Relaxed structures from a DFT study of SiH2 adsorbed on bare Ge(100), with buckled dimers (p(2×2))

They can include metastable forms and reference structures, such as a clean host or a free molecule. Learned potentials proposed many of the starting structures, and made any amorphous part.

A slab (Ge56H18Si), relaxed in r2SCAN+rVV10 with the first 32 atoms held:
75
Lattice="11.3135 0 0 0 11.3135 0 0 0 27" pbc="T T F"
H 3.683 0.842 5.007
H 9.322 0.855 5
H 4.815 1.974 5.007
H 10.459 1.992 5
H 0.855 3.665 5
H 6.498 3.683 5.007
H 1.992 4.802 5
H 7.63 4.815 5.007
H 3.665 6.511 5
H 9.34 6.498 5.007
H 4.802 7.649 5
H 10.472 7.63 5.007
H 0.842 9.34 5.007
H 6.511 9.322 5
H 1.974 10.472 5.007
H 7.649 10.459 5
Ge 2.828 0 5.938
Ge 8.485 0 5.938
Ge 0 2.828 5.938
Ge 5.657 2.828 5.938
Ge 2.828 5.657 5.938
Ge 8.485 5.657 5.938
Ge 0 8.485 5.938
Ge 5.657 8.485 5.938
Ge 1.414 1.414 7.353
Ge 7.071 1.414 7.353
Ge 4.243 4.243 7.353
Ge 9.899 4.243 7.353
Ge 1.414 7.071 7.353
Ge 7.071 7.071 7.353
Ge 4.243 9.899 7.353
Ge 9.899 9.899 7.353
Ge 11.3 0.007 8.752
Ge 8.527 2.789 8.755
Ge 2.801 2.856 8.764
Ge 0.008 5.649 8.765
Ge 5.65 5.67 8.753
Ge 2.868 8.443 8.755
Ge 8.438 8.532 8.766
Ge 5.666 11.304 8.768
Ge 4.229 1.427 10.111
Ge 7.092 4.23 10.069
Ge 9.875 7.095 10.09
Ge 1.427 9.878 10.069
Ge 9.91 1.385 10.251
Ge 1.404 4.252 10.252
Ge 4.271 7.06 10.251
Ge 7.05 9.92 10.28
Ge 5.706 2.814 11.458
Ge 8.487 5.646 11.468
Ge 0.01 8.482 11.467
Ge 2.841 11.264 11.459
Ge 8.486 0.013 11.738
Ge 11.301 2.831 11.698
Ge 2.825 5.669 11.697
Ge 5.643 8.485 11.738
Ge 1.475 1.338 13.003
Ge 4.32 4.182 13
Ge 7.089 1.581 13.06
Ge 9.753 4.206 13.062
Ge 7.237 7.11 13.063
Ge 1.451 7.216 13.062
Ge 9.86 9.733 13.062
Ge 4.076 9.883 13.06
Ge 10.621 6.349 13.839
Ge 6.448 4.963 13.889
Ge 0.694 10.522 13.889
Ge 5.22 0.438 14.152
Ge 3.384 2.275 14.185
Ge 8.092 3.225 14.69
Ge 8.931 8.039 14.677
Ge 2.432 8.877 14.689
Si 4.312 1.349 16.145
H 3.409 0.508 16.973
H 5.147 2.25 16.98

A slab (Ge56H18Si), relaxed in r2SCAN+rVV10 with the first 32 atoms held:
75
Lattice="11.3135 0 0 0 11.3135 0 0 0 27" pbc="T T F"
H 3.683 0.842 5.007
H 9.322 0.855 5
H 4.815 1.974 5.007
H 10.459 1.992 5
H 0.855 3.665 5
H 6.498 3.683 5.007
H 1.992 4.802 5
H 7.63 4.815 5.007
H 3.665 6.511 5
H 9.34 6.498 5.007
H 4.802 7.649 5
H 10.472 7.63 5.007
H 0.842 9.34 5.007
H 6.511 9.322 5
H 1.974 10.472 5.007
H 7.649 10.459 5
Ge 2.828 0 5.938
Ge 8.485 0 5.938
Ge 0 2.828 5.938
Ge 5.657 2.828 5.938
Ge 2.828 5.657 5.938
Ge 8.485 5.657 5.938
Ge 0 8.485 5.938
Ge 5.657 8.485 5.938
Ge 1.414 1.414 7.353
Ge 7.071 1.414 7.353
Ge 4.243 4.243 7.353
Ge 9.899 4.243 7.353
Ge 1.414 7.071 7.353
Ge 7.071 7.071 7.353
Ge 4.243 9.899 7.353
Ge 9.899 9.899 7.353
Ge 8.553 2.783 8.745
Ge 5.677 11.26 8.749
Ge -0.001 0.014 8.767
Ge 2.778 2.872 8.753
Ge 5.648 5.673 8.759
Ge 11.289 5.664 8.773
Ge 2.866 8.473 8.765
Ge 8.443 8.518 8.772
Ge 4.224 1.397 10.021
Ge 7.152 4.253 10.044
Ge 9.844 7.09 10.146
Ge 1.441 9.907 10.123
Ge 1.364 4.263 10.242
Ge 4.261 7.087 10.246
Ge 9.927 1.388 10.267
Ge 7.044 9.883 10.286
Ge 5.729 2.768 11.28
Ge 2.823 0.087 11.523
Ge 0.013 8.492 11.494
Ge 2.794 5.692 11.638
Ge 8.404 5.695 11.566
Ge 11.264 2.877 11.74
Ge 8.486 11.298 11.706
Ge 5.652 8.451 11.79
Ge 4.377 4.16 12.668
Ge 7.12 1.595 12.981
Ge 1.467 1.472 13.136
Ge 9.667 4.199 13.107
Ge 1.421 7.192 13.079
Ge 9.834 9.727 13.073
Ge 4.047 9.859 13.079
Ge 7.095 6.988 13.23
Ge 5.055 0.634 13.805
Ge 10.571 6.328 13.842
Ge 0.652 10.585 13.904
Ge 3.471 2.507 14.25
Ge 6.073 4.906 14.277
Ge 7.97 3.212 14.71
Ge 8.905 8.012 14.689
Ge 2.364 8.901 14.694
Si 4.261 4.255 15.802
H 3.146 5.248 15.783
H 4.513 3.878 17.224

A slab (Ge56H18Si), relaxed in r2SCAN+rVV10 with the first 32 atoms held:
75
Lattice="11.3135 0 0 0 11.3135 0 0 0 27" pbc="T T F"
H 3.683 0.842 5.007
H 9.322 0.855 5
H 4.815 1.974 5.007
H 10.459 1.992 5
H 0.855 3.665 5
H 6.498 3.683 5.007
H 1.992 4.802 5
H 7.63 4.815 5.007
H 3.665 6.511 5
H 9.34 6.498 5.007
H 4.802 7.649 5
H 10.472 7.63 5.007
H 0.842 9.34 5.007
H 6.511 9.322 5
H 1.974 10.472 5.007
H 7.649 10.459 5
Ge 2.828 0 5.938
Ge 8.485 0 5.938
Ge 0 2.828 5.938
Ge 5.657 2.828 5.938
Ge 2.828 5.657 5.938
Ge 8.485 5.657 5.938
Ge 0 8.485 5.938
Ge 5.657 8.485 5.938
Ge 1.414 1.414 7.353
Ge 7.071 1.414 7.353
Ge 4.243 4.243 7.353
Ge 9.899 4.243 7.353
Ge 1.414 7.071 7.353
Ge 7.071 7.071 7.353
Ge 4.243 9.899 7.353
Ge 9.899 9.899 7.353
Ge 0.02 5.603 8.748
Ge 2.896 8.44 8.745
Ge 5.632 0.007 8.774
Ge 11.305 0.017 8.759
Ge 8.523 2.816 8.765
Ge 2.787 2.86 8.771
Ge 5.657 5.671 8.768
Ge 8.434 8.528 8.754
Ge 9.886 7.056 10.021
Ge 1.501 9.915 10.043
Ge 4.191 1.438 10.146
Ge 7.103 4.254 10.126
Ge 9.916 1.428 10.245
Ge 7.02 9.918 10.244
Ge 1.386 4.225 10.286
Ge 4.27 7.044 10.266
Ge 0.077 8.428 11.276
Ge 5.674 2.838 11.496
Ge 8.487 5.75 11.526
Ge 2.752 0.041 11.569
Ge 8.45 0.033 11.638
Ge 2.828 5.639 11.704
Ge 5.606 8.53 11.741
Ge 11.308 2.79 11.788
Ge 10.034 9.813 12.666
Ge 1.452 7.245 12.974
Ge 7.071 1.527 13.079
Ge 4.173 4.067 13.073
Ge 9.697 4.189 13.081
Ge 7.123 7.126 13.135
Ge 4.005 9.845 13.111
Ge 1.437 1.33 13.231
Ge 4.907 0.662 13.843
Ge 10.703 6.278 13.802
Ge 6.304 4.925 13.902
Ge 9.127 8.158 14.248
Ge 0.413 10.56 14.278
Ge 3.247 2.353 14.69
Ge 8.011 3.238 14.693
Ge 2.304 8.857 14.709
H 8.791 10.904 15.746
Si 9.906 9.914 15.797
H 10.138 9.553 17.226

A slab (Ge56H18Si), relaxed in r2SCAN+rVV10 with the first 32 atoms held:
75
Lattice="11.3135 0 0 0 11.3135 0 0 0 27" pbc="T T F"
H 3.683 0.842 5.007
H 9.322 0.855 5
H 4.815 1.974 5.007
H 10.459 1.992 5
H 0.855 3.665 5
H 6.498 3.683 5.007
H 1.992 4.802 5
H 7.63 4.815 5.007
H 3.665 6.511 5
H 9.34 6.498 5.007
H 4.802 7.649 5
H 10.472 7.63 5.007
H 0.842 9.34 5.007
H 6.511 9.322 5
H 1.974 10.472 5.007
H 7.649 10.459 5
Ge 2.828 0 5.938
Ge 8.485 0 5.938
Ge 0 2.828 5.938
Ge 5.657 2.828 5.938
Ge 2.828 5.657 5.938
Ge 8.485 5.657 5.938
Ge 0 8.485 5.938
Ge 5.657 8.485 5.938
Ge 1.414 1.414 7.353
Ge 7.071 1.414 7.353
Ge 4.243 4.243 7.353
Ge 9.899 4.243 7.353
Ge 1.414 7.071 7.353
Ge 7.071 7.071 7.353
Ge 4.243 9.899 7.353
Ge 9.899 9.899 7.353
Ge 11.306 0.006 8.766
Ge 8.515 2.797 8.766
Ge 2.784 2.87 8.754
Ge 0.016 5.648 8.751
Ge 5.648 5.666 8.767
Ge 2.874 8.439 8.768
Ge 8.444 8.53 8.755
Ge 5.665 11.298 8.752
Ge 4.218 1.424 10.059
Ge 7.083 4.227 10.108
Ge 9.889 7.093 10.06
Ge 1.438 9.874 10.096
Ge 9.913 1.402 10.255
Ge 1.4 4.269 10.256
Ge 4.266 7.05 10.278
Ge 7.045 9.916 10.258
Ge 8.482 5.705 11.447
Ge 2.828 0.013 11.469
Ge 5.604 2.832 11.454
Ge 11.298 8.484 11.472
Ge 0.008 2.828 11.706
Ge 2.827 5.648 11.738
Ge 5.67 8.486 11.737
Ge 8.487 11.31 11.708
Ge 7.017 1.51 13.011
Ge 9.819 4.306 13.006
Ge 1.564 1.455 13.066
Ge 4.194 4.049 13.06
Ge 7.26 7.105 13.052
Ge 1.452 7.236 13.067
Ge 9.857 9.75 13.069
Ge 4.088 9.871 13.061
Ge 0.691 10.623 13.833
Ge 4.898 0.697 13.897
Ge 10.625 6.426 13.896
Ge 6.206 5.1 13.996
Ge 7.983 3.354 14.313
Ge 3.228 2.414 14.718
Ge 8.893 8.082 14.71
Ge 2.385 8.941 14.671
H 6.188 5.381 15.683
H 6.063 3.209 16.384
Si 7.213 4.211 16.446
